Relaxed structures from a DFT study of interstitial H near the interface of amorphous HfO2 on amorphous InGaZnO4

They can include metastable forms and reference structures, such as a clean host or a free molecule. Learned potentials proposed many of the starting structures, and made any amorphous part.

A periodic cell (Ga20HHf40In20O160Zn20, charge -1), relaxed in r2SCAN:
261
Lattice="11 0 0 0 11 0 0 0 26.3517" pbc="T T T"
O 7.916 1.056 0.033
O 6.082 8.395 0.084
In 1.75 9.31 0.225
O 5.199 0.091 0.445
O 4.395 5.727 0.369
O 3.473 8.272 0.638
Ga 0.872 4.329 0.695
O 10.377 5.577 0.847
In 9.579 2.147 0.909
Zn 5.252 2.031 1.017
O 0.269 7.935 1.095
O 7.64 9.798 1.509
Zn 7.003 7.512 1.597
O 7.221 5.446 1.67
In 4.863 9.582 1.811
In 9.711 9.568 1.845
O 0.751 10.283 1.817
In 1.902 1.024 1.924
O 0.74 2.801 1.929
O 1.86 5.352 1.946
Zn 7.294 0.611 2.074
O 3.682 2.124 2.23
Ga 9.025 5.522 2.229
In 3.676 6.61 2.16
O 8.836 7.485 2.242
O 6.676 2.436 2.321
Ga 0.7 6.761 2.465
O 9.29 0.829 2.628
O 9.267 3.663 2.628
O 5.385 7.78 2.781
O 3.196 10.412 2.817
Zn 2.994 3.789 2.866
Zn 6.264 4.219 2.924
O 2.032 7.815 3.119
O 4.547 4.952 3.27
O 5.864 10.864 3.379
O 10.487 5.944 3.617
Ga 1.601 9.591 3.58
Zn 4.222 0.886 3.754
In 0.144 3.835 3.772
Zn 8.19 2.475 3.864
O 10.373 9.291 3.914
O 1.216 0.573 4.089
O 7.725 6.023 4.463
In 9.157 7.619 4.496
In 10.188 0.382 4.593
O 2.028 3.955 4.551
In 5.8 7.256 4.768
Ga 6.845 10.41 4.838
O 7.341 8.688 4.942
O 6.848 3.364 4.977
O 3.684 6.744 4.993
O 8.174 0.722 5.204
O 10.223 2.643 5.196
In 3.862 4.686 5.438
O 3.816 1.316 5.54
O 1.995 9.347 5.457
Ga 7.323 4.891 5.862
In 1.977 0.551 6.114
Zn 5.231 2.532 6.088
Ga 2.978 7.941 6.143
O 5.777 5.781 6.344
O 6.076 0.007 6.397
O 9.924 7.535 6.482
O 10.932 10.764 6.52
O 4.71 8.496 6.729
Zn 0.387 8.814 6.785
Ga 10.618 3.081 6.945
Ga 7.648 1.004 7.053
O 8.348 4.922 7.41
Ga 4.815 10.2 7.441
O 0.072 4.789 7.469
O 1.828 7.477 7.5
O 1.004 1.972 7.63
H 2.92 3.657 7.575
Ga 9.756 6.124 7.598
O 6.401 2.295 7.682
O 9.165 2.194 7.751
O 3.197 4.567 7.759
Zn 5.508 7.016 7.789
O 3.069 10.695 7.772
O 8.404 10.664 8.118
Zn 1.629 5.721 8.246
In 10.338 0.43 8.452
O 7.173 7.292 8.745
In 7.766 3.475 8.899
O 0.538 9.575 8.871
O 5.653 10.418 9.074
Zn 1.918 2.165 9.276
O 4.475 6.425 9.326
In 7.5 9.232 9.256
Ga 2.332 9.963 9.299
Zn 5.474 1.409 9.411
O 10.269 6.693 9.354
Ga 4.156 4.534 9.535
O 3.866 2.658 9.555
O 6.059 4.478 10.12
Ga 10.849 8.373 10.1
O 3.615 8.899 10.055
O 2.351 5.439 10.217
O 7.154 1.967 10.255
O 2.138 0.429 10.368
O 10.071 0.98 10.441
O 8.991 3.987 10.567
In 6.324 6.62 10.595
Ga 3.131 7.172 10.623
O 9.224 9.07 10.622
Ga 9.616 5.7 10.788
O 1.335 2.745 11.038
O 1.351 7.945 11.103
O 6.47 8.802 11.121
Ga 4.907 9.881 11.091
In 8.259 0.633 11.338
O 5.089 0.706 11.341
Zn 0.607 0.611 11.602
In 3.396 1.822 11.611
O 8.18 6.445 11.649
Zn 6.727 3.329 11.711
Ga 1.692 4.41 11.716
O 10.96 5.187 11.938
O 4.546 6.772 11.945
O 3.565 3.948 12.044
In 9.809 3.218 12.42
In 8.559 8.461 12.567
O 0.223 9.957 12.591
O 4.215 9.45 12.779
O 7.894 2.165 12.877
Ga 4.48 5.228 12.918
Ga 1.025 8.343 12.987
O 8.068 10.521 13.042
O 10.755 1.587 13.231
O 6.197 4.531 13.187
O 2.643 1.025 13.364
O 1.993 6.699 13.444
O 10.368 7.483 13.385
Zn 5.494 8.257 13.458
O 1.251 3.948 13.611
Zn 7.764 5.803 13.735
O 7.195 7.633 13.856
O 9.384 4.585 13.998
Zn 10.225 10.739 13.969
Hf 0.202 5.727 14.139
Zn 3.282 10.322 14.17
Hf 1.414 2.133 14.477
Hf 7.401 0.974 14.626
O 4.232 5.493 14.739
O 1.837 8.865 14.736
O 5.639 2.259 15.066
Hf 2.974 7.137 15.263
O 4.695 8.211 15.303
Hf 5.676 4.236 15.407
O 8.94 10.883 15.414
O 0.658 0.327 15.521
O 8.411 2.364 15.716
O 7.34 5.222 15.7
O 6.072 10.831 15.711
O 1.63 5.666 15.83
O 2.867 2.617 15.858
O 0.07 2.809 15.927
O 10.182 6.022 15.921
O 3.341 10.731 16.069
Hf 9.191 4.265 16.204
Hf 4.513 1.266 16.529
Hf 9.99 1.162 16.575
Hf 1.301 9.749 16.715
Hf 5.831 9.034 16.757
O 7.514 8.058 16.912
O 2.397 7.862 17.129
O 10.8 8.269 17.12
O 5.374 4.268 17.335
Hf 1.768 3.362 17.489
Hf 0.596 6.425 17.452
O 10.888 4.346 17.654
O 10.485 10.612 17.814
O 5.089 7.4 17.889
O 5.853 1.469 18.027
O 8.307 4.605 17.964
Hf 6.754 6.105 18.131
Hf 9.036 8.761 18.127
O 9.327 1.982 18.3
O 3.469 2.279 18.267
O 2.245 10.271 18.349
O 2.119 5.155 18.549
O 5.105 9.919 18.504
O 7.96 10.41 18.548
O 1.022 1.99 18.658
Hf 3.547 8.502 19.003
Hf 5.225 3.214 19.153
O 8.125 7.183 19.18
Hf 9.836 3.773 19.304
O 10.59 6.138 19.311
Hf 9.679 0.416 19.644
Hf 6.318 0.249 19.741
Hf 2.562 0.844 19.684
O 5.845 5.293 19.681
O 1.663 7.777 19.672
O 9.98 8.964 19.954
O 6.852 2.499 20.157
O 4.567 1.271 20.363
Hf 1.393 5.774 20.374
O 8.635 4.772 20.524
O 0.527 0.171 20.602
O 4.268 7.591 20.635
O 3.011 9.927 20.601
O 0.431 4.042 20.713
O 9.701 2.202 20.76
O 4.167 3.83 20.777
O 8.114 0.174 20.914
Hf 9.265 6.678 20.904
Hf 0.794 9.127 21.034
O 2.278 2.002 21.376
O 5.996 9.917 21.423
Hf 4.686 5.72 21.578
Hf 7.55 3.531 21.736
O 0.167 7.027 21.736
O 7.92 7.827 21.837
Hf 0.389 2.244 21.876
O 2.559 5.939 21.975
Hf 4.193 9.226 22.245
Hf 4.136 2.332 22.314
O 6.529 5.2 22.26
Hf 7.915 9.774 22.383
O 10.091 9.549 22.545
O 2.089 8.693 22.585
O 4.046 0.224 22.822
O 8.974 5.633 22.835
O 6.17 2.422 22.865
O 5.105 7.383 23.063
O 4.163 4.289 23.194
O 8.73 2.887 23.251
O 0.621 0.81 23.433
O 0.424 3.401 23.508
Hf 7.271 6.718 23.544
Hf 1.536 6.971 23.451
O 8.532 0.104 23.992
O 7.269 8.758 24.096
O 3.271 2.113 24.274
Hf 9.693 4.426 24.348
Hf 10.412 10.409 24.364
O 6.138 0.307 24.55
O 3.982 9.267 24.482
Hf 7.323 1.999 24.581
O 0.106 6.019 24.588
O 2.966 6.348 24.669
Hf 4.139 0.241 24.86
O 5.92 5.833 24.851
O 0.626 8.621 24.866
Hf 1.212 2.05 24.994
Hf 4.009 4.346 25.163
O 8.508 6.347 25.227
Hf 4.61 7.415 25.291
O 8.224 3.627 25.584
O 5.564 3.055 25.722
Hf 7.285 10.025 25.777
O 10.809 0.787 25.896
O 10.74 3.324 25.894
Hf 10.168 7.267 25.869
O 9.317 9.245 25.891
O 2.264 3.687 25.983
O 2.397 0.382 26.094
Zn 6.846 4.836 26.246

A periodic cell (Ga20HHf40In20O160Zn20, charge -1), relaxed in r2SCAN:
261
Lattice="11 0 0 0 11 0 0 0 26.3517" pbc="T T T"
O 7.905 1.075 0.037
O 6.066 8.396 0.087
In 1.737 9.309 0.218
O 5.196 0.083 0.444
O 4.373 5.732 0.384
O 3.457 8.275 0.649
Ga 0.83 4.337 0.669
O 10.337 5.571 0.839
In 9.586 2.121 0.92
Zn 5.246 2.022 1.02
O 0.249 7.932 1.088
O 7.621 9.802 1.509
Zn 6.984 7.51 1.599
O 7.191 5.437 1.677
In 4.854 9.578 1.818
In 9.695 9.565 1.845
O 0.741 10.276 1.814
In 1.889 1.012 1.923
O 0.711 2.791 1.903
O 1.836 5.361 1.904
Zn 7.289 0.611 2.083
O 3.666 2.107 2.221
Ga 8.994 5.516 2.231
In 3.661 6.614 2.184
O 8.817 7.481 2.235
O 6.651 2.422 2.349
Ga 0.677 6.754 2.451
O 9.293 0.795 2.622
O 9.225 3.646 2.636
Zn 2.937 3.782 2.771
O 5.378 7.773 2.794
O 3.186 10.404 2.824
Zn 6.249 4.216 2.94
O 2.005 7.805 3.115
O 4.505 4.901 3.259
O 5.847 10.86 3.383
O 10.466 5.932 3.601
Ga 1.583 9.583 3.577
Zn 4.207 0.886 3.763
In 0.098 3.817 3.751
Zn 8.139 2.481 3.904
O 10.373 9.278 3.905
O 1.212 0.571 4.091
O 1.987 3.949 4.463
O 7.726 6.015 4.461
In 9.158 7.609 4.493
In 10.18 0.375 4.593
In 5.805 7.28 4.797
Ga 6.833 10.412 4.836
O 3.683 6.746 4.929
O 7.354 8.696 4.924
O 6.776 3.392 4.986
O 8.156 0.735 5.191
O 10.201 2.639 5.195
In 3.812 4.674 5.351
O 1.997 9.336 5.447
O 3.825 1.304 5.554
Ga 7.307 4.904 5.876
In 1.98 0.522 6.121
Ga 2.966 7.913 6.108
Zn 5.159 2.578 6.183
O 5.782 5.819 6.346
O 6.09 10.949 6.423
O 9.913 7.518 6.481
O 10.914 10.73 6.498
O 4.697 8.436 6.737
Zn 0.382 8.793 6.791
Ga 10.632 3.065 6.943
Ga 7.658 0.977 7.054
O 8.346 4.91 7.41
Ga 4.812 10.144 7.444
H 3.34 3.91 7.464
O 0.071 4.773 7.474
O 1.821 7.419 7.45
O 0.974 1.899 7.629
Ga 9.766 6.102 7.595
O 9.174 2.173 7.734
O 6.429 2.276 7.672
O 3.071 10.641 7.768
Zn 5.412 6.934 7.853
O 8.424 10.653 8.136
O 2.907 4.227 8.289
Zn 1.635 5.72 8.315
In 10.376 0.435 8.447
O 7.112 7.269 8.752
O 0.543 9.556 8.842
In 7.804 3.439 8.899
Zn 2.095 2.387 9.102
O 5.667 10.342 9.072
In 7.511 9.195 9.24
Ga 2.341 9.929 9.321
Zn 5.598 1.28 9.434
O 4.46 6.264 9.418
O 10.236 6.726 9.358
O 4.076 2.473 9.603
Ga 4.269 4.374 9.762
O 3.661 8.838 10.015
Ga 10.837 8.402 10.109
O 6.186 4.431 10.16
O 7.236 1.907 10.261
O 2.106 5.654 10.299
O 2.171 0.385 10.379
O 10.092 0.988 10.435
O 9.056 3.975 10.518
In 6.337 6.601 10.618
O 9.212 9.105 10.643
Ga 3.11 7.177 10.679
Ga 9.626 5.696 10.78
O 1.463 2.759 10.926
O 1.353 8.115 11.121
O 6.498 8.775 11.143
Ga 4.92 9.822 11.116
In 8.312 0.558 11.35
O 5.182 0.621 11.418
In 3.433 1.726 11.535
Zn 0.639 0.643 11.557
Ga 1.673 4.425 11.643
Zn 6.732 3.251 11.726
O 3.691 4.051 11.724
O 8.195 6.429 11.661
O 10.919 5.144 11.972
O 4.57 6.797 11.979
In 9.765 3.22 12.407
In 8.552 8.455 12.593
O 0.22 10.028 12.618
O 4.157 9.395 12.776
O 7.92 2.138 12.883
Ga 4.487 5.216 12.886
Ga 1.018 8.411 12.998
O 8.09 10.51 13.086
O 10.835 1.661 13.198
O 6.185 4.49 13.184
O 2.744 1.087 13.373
O 1.981 6.757 13.435
O 10.379 7.497 13.37
O 1.434 4.009 13.543
Zn 5.47 8.221 13.458
Zn 7.756 5.784 13.717
O 7.181 7.611 13.858
O 9.396 4.586 14.003
Zn 10.269 10.816 13.996
Hf 0.218 5.741 14.109
Zn 3.307 10.345 14.17
Hf 1.48 2.199 14.439
Hf 7.437 0.977 14.651
O 4.199 5.473 14.692
O 1.832 8.899 14.751
O 5.68 2.271 15.088
Hf 2.962 7.152 15.247
O 4.697 8.196 15.309
Hf 5.655 4.245 15.408
O 8.998 10.928 15.441
O 0.715 0.378 15.527
O 8.467 2.389 15.713
O 7.328 5.221 15.674
O 6.104 10.838 15.722
O 1.635 5.671 15.819
O 2.921 2.657 15.852
O 0.137 2.871 15.884
O 10.194 6.049 15.895
O 3.384 10.733 16.069
Hf 9.186 4.303 16.188
Hf 4.528 1.284 16.533
Hf 10.058 1.223 16.587
Hf 1.296 9.766 16.711
Hf 5.817 9.049 16.758
O 7.502 8.079 16.913
O 2.386 7.87 17.122
O 10.793 8.289 17.119
O 5.37 4.297 17.341
Hf 0.591 6.443 17.439
Hf 1.775 3.39 17.464
O 10.877 4.361 17.644
O 10.485 10.636 17.812
O 5.076 7.418 17.9
O 5.853 1.488 18.036
O 8.296 4.642 17.952
Hf 6.736 6.126 18.144
Hf 9.028 8.784 18.122
O 9.322 2.008 18.296
O 3.466 2.302 18.27
O 2.253 10.281 18.341
O 2.108 5.176 18.542
O 5.102 9.934 18.513
O 1.016 1.979 18.584
O 7.954 10.429 18.557
Hf 3.534 8.517 19.003
Hf 5.215 3.233 19.157
O 8.109 7.21 19.183
Hf 9.818 3.803 19.295
O 10.577 6.155 19.302
Hf 9.659 0.439 19.636
Hf 6.305 0.262 19.747
Hf 2.549 0.859 19.672
O 5.829 5.315 19.691
O 1.65 7.795 19.672
O 9.971 8.972 19.952
O 6.841 2.524 20.163
O 4.555 1.285 20.364
Hf 1.377 5.791 20.366
O 8.616 4.798 20.515
O 0.512 0.191 20.587
O 4.25 7.61 20.642
O 2.992 9.946 20.602
O 9.689 2.224 20.749
O 0.422 4.051 20.695
O 4.153 3.844 20.779
O 8.102 0.192 20.92
Hf 9.249 6.702 20.898
Hf 0.78 9.146 21.031
O 2.26 2.016 21.364
O 5.981 9.93 21.428
Hf 4.665 5.735 21.583
Hf 7.541 3.554 21.739
O 0.15 7.037 21.734
O 7.905 7.84 21.844
Hf 0.372 2.26 21.872
O 2.54 5.949 21.972
Hf 4.174 9.237 22.246
Hf 4.121 2.344 22.312
O 6.506 5.213 22.266
Hf 7.896 9.788 22.384
O 10.076 9.56 22.541
O 2.072 8.702 22.584
O 4.031 0.235 22.824
O 8.948 5.633 22.829
O 6.158 2.441 22.868
O 5.084 7.395 23.067
O 8.732 2.882 23.236
O 4.142 4.298 23.197
O 0.601 0.82 23.427
Hf 1.516 6.979 23.448
O 0.416 3.414 23.504
Hf 7.245 6.731 23.547
O 8.517 0.116 23.994
O 7.244 8.775 24.097
O 3.251 2.121 24.273
Hf 9.669 4.435 24.338
Hf 10.396 10.414 24.362
O 3.962 9.277 24.488
O 6.123 0.322 24.551
Hf 7.321 2.004 24.569
O 0.085 6.025 24.587
O 2.943 6.357 24.674
Hf 4.125 0.251 24.861
O 5.891 5.843 24.856
O 0.607 8.627 24.862
Hf 1.195 2.053 24.987
Hf 3.985 4.355 25.166
O 8.483 6.37 25.22
Hf 4.586 7.422 25.301
O 8.178 3.656 25.543
O 5.533 3.066 25.739
Hf 7.261 10.035 25.781
O 10.804 0.78 25.896
O 10.701 3.316 25.882
Hf 10.143 7.275 25.865
O 9.298 9.254 25.89
O 2.234 3.693 25.976
O 2.386 0.385 26.095
Zn 6.801 4.832 26.252

A periodic cell (Ga20HHf40In20O160Zn20, net moment 1 μB), relaxed in r2SCAN:
261
Lattice="11 0 0 0 11 0 0 0 26.3517" pbc="T T T"
O 7.87 1.059 0.051
O 6.058 8.411 0.108
In 1.72 9.329 0.233
O 4.385 5.737 0.426
O 5.184 0.095 0.455
Ga 0.867 4.373 0.692
O 3.442 8.294 0.666
In 9.522 2.189 0.879
O 10.367 5.622 0.874
Zn 5.242 2.036 0.983
O 0.198 7.985 1.117
O 7.626 9.8 1.537
Zn 6.979 7.542 1.619
O 7.187 5.464 1.693
In 4.835 9.598 1.83
O 0.739 10.315 1.842
In 1.878 1.057 1.904
O 1.843 5.414 1.941
In 9.694 9.587 1.869
O 0.772 2.877 1.968
Zn 7.274 0.623 2.066
O 3.663 2.16 2.172
Ga 9.001 5.544 2.225
In 3.647 6.642 2.196
O 6.637 2.453 2.328
O 8.787 7.489 2.329
Ga 0.65 6.794 2.468
O 9.261 0.885 2.644
O 9.223 3.69 2.629
Zn 2.912 3.797 2.792
O 5.366 7.79 2.804
O 3.195 10.467 2.849
Zn 6.194 4.233 2.88
O 1.978 7.855 3.123
O 4.487 4.899 3.374
O 5.84 10.906 3.392
O 10.457 5.954 3.639
Ga 1.595 9.636 3.581
Zn 4.22 0.981 3.714
Zn 8.141 2.482 3.84
In 0.087 3.86 3.778
O 10.345 9.326 3.942
O 1.22 0.636 4.095
O 1.992 4.004 4.514
In 9.127 7.631 4.533
In 10.19 0.415 4.606
O 7.638 6.041 4.586
In 5.797 7.256 4.798
Ga 6.832 10.426 4.835
O 3.676 6.862 4.911
O 6.751 3.301 5.005
O 7.31 8.708 4.995
O 8.162 0.719 5.229
O 10.178 2.664 5.195
O 3.736 1.776 5.401
In 3.669 4.832 5.399
O 2.033 9.434 5.452
Ga 7.227 4.824 5.905
In 2.033 0.638 6.085
Zn 5.436 2.185 6.071
Ga 2.992 8.016 6.123
O 5.957 0.098 6.334
O 5.566 5.571 6.322
O 9.914 7.551 6.498
O 10.977 10.812 6.534
O 4.762 8.428 6.741
Zn 0.386 8.834 6.774
Ga 10.634 3.079 6.938
Ga 7.743 0.987 7.084
H 2.59 3.578 7.293
O 3.074 4.416 7.405
O 0.044 4.8 7.436
O 8.294 4.909 7.416
O 1.852 7.459 7.439
O 1.128 2.075 7.529
Ga 4.877 10.12 7.468
Ga 9.724 6.117 7.594
O 6.482 2.261 7.706
O 3.137 10.706 7.708
O 9.224 2.163 7.782
Zn 5.472 6.865 7.785
O 8.439 10.583 8.06
Zn 1.679 5.674 8.16
In 10.357 0.376 8.476
O 7.127 7.244 8.715
O 0.571 9.526 8.839
In 7.811 3.461 8.947
O 5.729 10.387 9.054
Zn 1.964 2.15 9.22
Ga 2.369 9.939 9.233
O 4.454 6.272 9.314
O 10.254 6.678 9.346
In 7.545 9.17 9.258
Zn 5.523 1.373 9.412
O 3.912 2.631 9.482
Ga 4.201 4.444 9.8
O 3.654 8.85 9.968
O 2.287 5.398 10.121
Ga 10.88 8.335 10.09
O 6.137 4.445 10.194
O 2.148 0.396 10.305
O 7.186 1.935 10.279
O 10.084 0.947 10.444
O 9.077 3.949 10.56
In 6.352 6.594 10.608
Ga 3.121 7.129 10.567
O 9.258 9.044 10.625
Ga 9.652 5.675 10.793
O 1.413 2.699 11.006
O 1.388 7.922 11.092
O 6.487 8.762 11.113
Ga 4.916 9.821 11.077
In 8.266 0.56 11.348
O 5.086 0.653 11.295
Zn 0.63 0.581 11.58
In 3.401 1.771 11.569
Ga 1.687 4.386 11.656
O 8.214 6.415 11.654
Zn 6.733 3.271 11.762
O 3.673 4.005 11.819
O 10.99 5.165 11.948
O 4.537 6.754 11.896
In 9.795 3.177 12.432
In 8.613 8.427 12.593
O 0.275 9.946 12.598
O 4.217 9.414 12.764
O 7.912 2.116 12.896
Ga 4.487 5.235 12.91
Ga 1.069 8.329 12.989
O 8.123 10.48 13.083
O 10.822 1.587 13.219
O 6.188 4.507 13.199
O 2.717 1.027 13.364
O 10.418 7.459 13.387
O 2.028 6.696 13.453
Zn 5.524 8.261 13.466
O 1.396 3.949 13.562
Zn 7.78 5.769 13.723
O 7.21 7.6 13.842
O 9.425 4.561 13.995
Zn 10.283 10.74 13.982
Hf 0.247 5.697 14.132
Zn 3.313 10.303 14.175
Hf 1.475 2.141 14.464
Hf 7.456 0.95 14.665
O 4.224 5.465 14.72
O 1.862 8.856 14.749
O 5.688 2.251 15.093
Hf 2.991 7.127 15.278
O 4.718 8.188 15.303
Hf 5.681 4.225 15.416
O 9.012 10.891 15.442
O 0.716 0.333 15.533
O 8.475 2.359 15.727
O 7.36 5.192 15.67
O 6.113 10.818 15.727
O 1.653 5.641 15.84
O 2.921 2.619 15.855
O 0.139 2.834 15.904
O 10.209 6.016 15.904
O 3.392 10.707 16.073
Hf 9.2 4.274 16.205
Hf 4.536 1.26 16.536
Hf 10.061 1.186 16.597
Hf 1.31 9.735 16.722
Hf 5.83 9.032 16.77
O 7.515 8.062 16.925
O 2.4 7.85 17.139
O 10.804 8.265 17.13
O 5.395 4.292 17.351
Hf 1.783 3.369 17.473
Hf 0.598 6.416 17.451
O 10.887 4.34 17.658
O 10.493 10.611 17.834
O 5.083 7.401 17.905
O 5.859 1.472 18.04
O 8.309 4.63 17.967
Hf 9.04 8.768 18.136
Hf 6.746 6.112 18.162
O 9.341 1.997 18.307
O 3.477 2.29 18.272
O 2.261 10.265 18.349
O 5.111 9.919 18.523
O 1.031 1.961 18.601
O 2.117 5.157 18.556
O 7.966 10.416 18.569
Hf 3.545 8.502 19.014
Hf 5.219 3.22 19.16
O 8.118 7.197 19.196
Hf 9.825 3.801 19.314
O 10.588 6.132 19.319
Hf 9.663 0.434 19.647
Hf 2.557 0.847 19.677
O 5.844 5.301 19.711
O 1.663 7.78 19.686
Hf 6.31 0.252 19.752
O 9.979 8.932 19.976
O 6.847 2.51 20.16
O 4.56 1.277 20.371
Hf 1.388 5.776 20.378
O 8.634 4.798 20.55
O 0.511 0.18 20.604
O 2.995 9.932 20.612
O 0.435 4.035 20.711
O 4.263 7.599 20.656
O 9.687 2.219 20.77
O 4.161 3.837 20.789
O 8.105 0.184 20.929
Hf 9.262 6.714 20.915
Hf 0.793 9.133 21.039
O 2.267 2.005 21.369
O 5.982 9.929 21.441
Hf 4.676 5.726 21.594
Hf 7.531 3.546 21.735
O 0.167 7.032 21.75
Hf 0.38 2.246 21.874
O 7.898 7.841 21.854
O 2.551 5.94 21.989
Hf 4.12 2.338 22.318
O 6.517 5.209 22.287
Hf 4.18 9.23 22.253
Hf 7.896 9.79 22.397
O 2.079 8.697 22.6
O 10.07 9.562 22.565
O 4.024 0.229 22.832
O 6.153 2.425 22.866
O 8.967 5.672 22.865
O 5.091 7.392 23.086
O 4.152 4.296 23.209
O 8.697 2.919 23.267
O 0.608 0.825 23.447
O 0.399 3.411 23.513
Hf 1.532 6.973 23.455
Hf 7.25 6.735 23.555
O 8.51 0.13 24.006
O 7.251 8.771 24.115
O 3.252 2.122 24.285
Hf 9.685 4.437 24.348
Hf 10.39 10.433 24.372
O 3.961 9.272 24.501
O 6.114 0.315 24.556
Hf 7.292 2.009 24.582
O 0.097 6.032 24.605
O 2.956 6.352 24.698
Hf 4.115 0.247 24.862
O 5.894 5.844 24.878
O 0.607 8.641 24.879
Hf 1.199 2.075 24.999
Hf 4.009 4.367 25.175
O 8.481 6.353 25.264
Hf 4.588 7.43 25.316
O 8.24 3.612 25.63
O 5.57 3.069 25.709
Hf 7.26 10.035 25.788
O 10.783 0.827 25.913
O 10.743 3.362 25.914
Hf 10.147 7.294 25.86
O 9.292 9.267 25.901
O 2.263 3.705 25.999
O 2.372 0.394 26.105
Zn 6.874 4.868 26.241
